Relaxed structures: Al0.625Ga0.375As0.5Sb0.5/InAs0.5P0.5 on InP(001)

Each layer is strained to the substrate's lattice, and an alloy is one quasirandom cell.

A superlattice of the two layers (Al13As26Ga11In24P10Sb12), relaxed in r2SCAN:
96
Lattice="8.3226 0 0 0 8.3226 0 0 0 36.0083" pbc="T T T"
Al 4.076 4.204 0.705
Ga 0.079 4.194 0.792
Al 0.015 8.304 0.817
Ga 4.144 8.281 0.767
As 2.111 4.188 2.177
Sb 6.221 4.175 2.237
As 2.098 8.303 2.167
As 6.221 8.286 2.153
Ga 2.098 2.078 3.499
Ga 6.229 1.937 3.609
Al 2.161 6.255 3.571
Ga 6.16 6.363 3.699
Sb 0.036 2.034 5.115
Sb 4.127 2.051 5.135
Sb 0.03 6.285 5.14
As 4.114 6.298 5.081
Al 4.154 4.305 6.517
Al 4.049 8.202 6.642
Al 8.314 4.155 6.66
Ga 0.12 0.002 6.759
Sb 2.121 4.19 8.182
Sb 6.187 4.205 8.186
As 2.128 8.277 8.181
Sb 6.219 8.292 8.166
Al 2.193 1.956 9.602
Al 6.108 2.077 9.717
Al 2.087 6.352 9.713
Al 6.247 6.259 9.827
As 4.111 2.037 11.136
Sb 0.026 2.054 11.124
As 0.043 6.292 11.13
As 4.129 6.281 11.126
Al 4.046 4.164 12.429
Ga 0.124 4.274 12.536
Ga 4.157 8.313 12.567
Al 0.006 8.217 12.66
Sb 6.222 4.187 13.926
As 2.127 4.2 13.96
As 2.113 8.288 13.977
As 6.213 8.268 13.985
Ga 2.081 2.081 15.284
Ga 6.258 1.988 15.357
Al 2.2 6.246 15.394
Ga 6.12 6.302 15.486
Sb 0.028 2.071 16.895
Sb 4.149 2.078 16.862
As 4.128 6.249 16.909
Sb 0.016 6.251 16.872
In 4.127 4.232 18.588
In 4.136 8.256 18.582
In 0.035 4.182 18.685
In 0.023 8.303 18.689
P 2.111 4.189 20.154
As 6.213 4.186 20.174
As 2.114 8.3 20.223
As 6.209 8.298 20.178
In 2.105 2.148 21.677
In 6.219 2.081 21.721
In 2.121 6.178 21.744
In 6.2 6.241 21.787
As 0.016 2.101 23.251
As 4.146 2.098 23.295
As 0.013 6.222 23.286
P 4.145 6.218 23.281
In 0.05 0.009 24.817
In 4.161 4.208 24.835
In 4.114 8.269 24.779
In 8.322 4.153 24.872
P 2.093 4.173 26.323
P 6.228 4.176 26.32
P 2.096 8.307 26.325
As 6.23 8.309 26.32
In 2.124 2.081 27.774
In 6.195 2.13 27.818
In 2.083 6.238 27.82
In 6.242 6.193 27.863
As 0.012 2.099 29.318
P 4.146 2.102 29.314
P 0.014 6.217 29.31
P 4.149 6.222 29.317
In 4.173 0.003 30.753
In 4.111 4.159 30.822
In 8.311 8.269 30.798
In 0.054 4.209 30.869
As 2.094 8.312 32.321
P 2.097 4.175 32.38
As 6.229 4.173 32.362
As 6.228 8.309 32.364
In 2.069 2.097 33.851
In 6.257 2.084 33.917
In 2.133 6.229 33.884
In 6.189 6.237 33.953
As 4.139 2.071 35.449
As 0.025 6.256 35.444
As 0.026 2.078 35.495
P 4.134 6.25 35.465
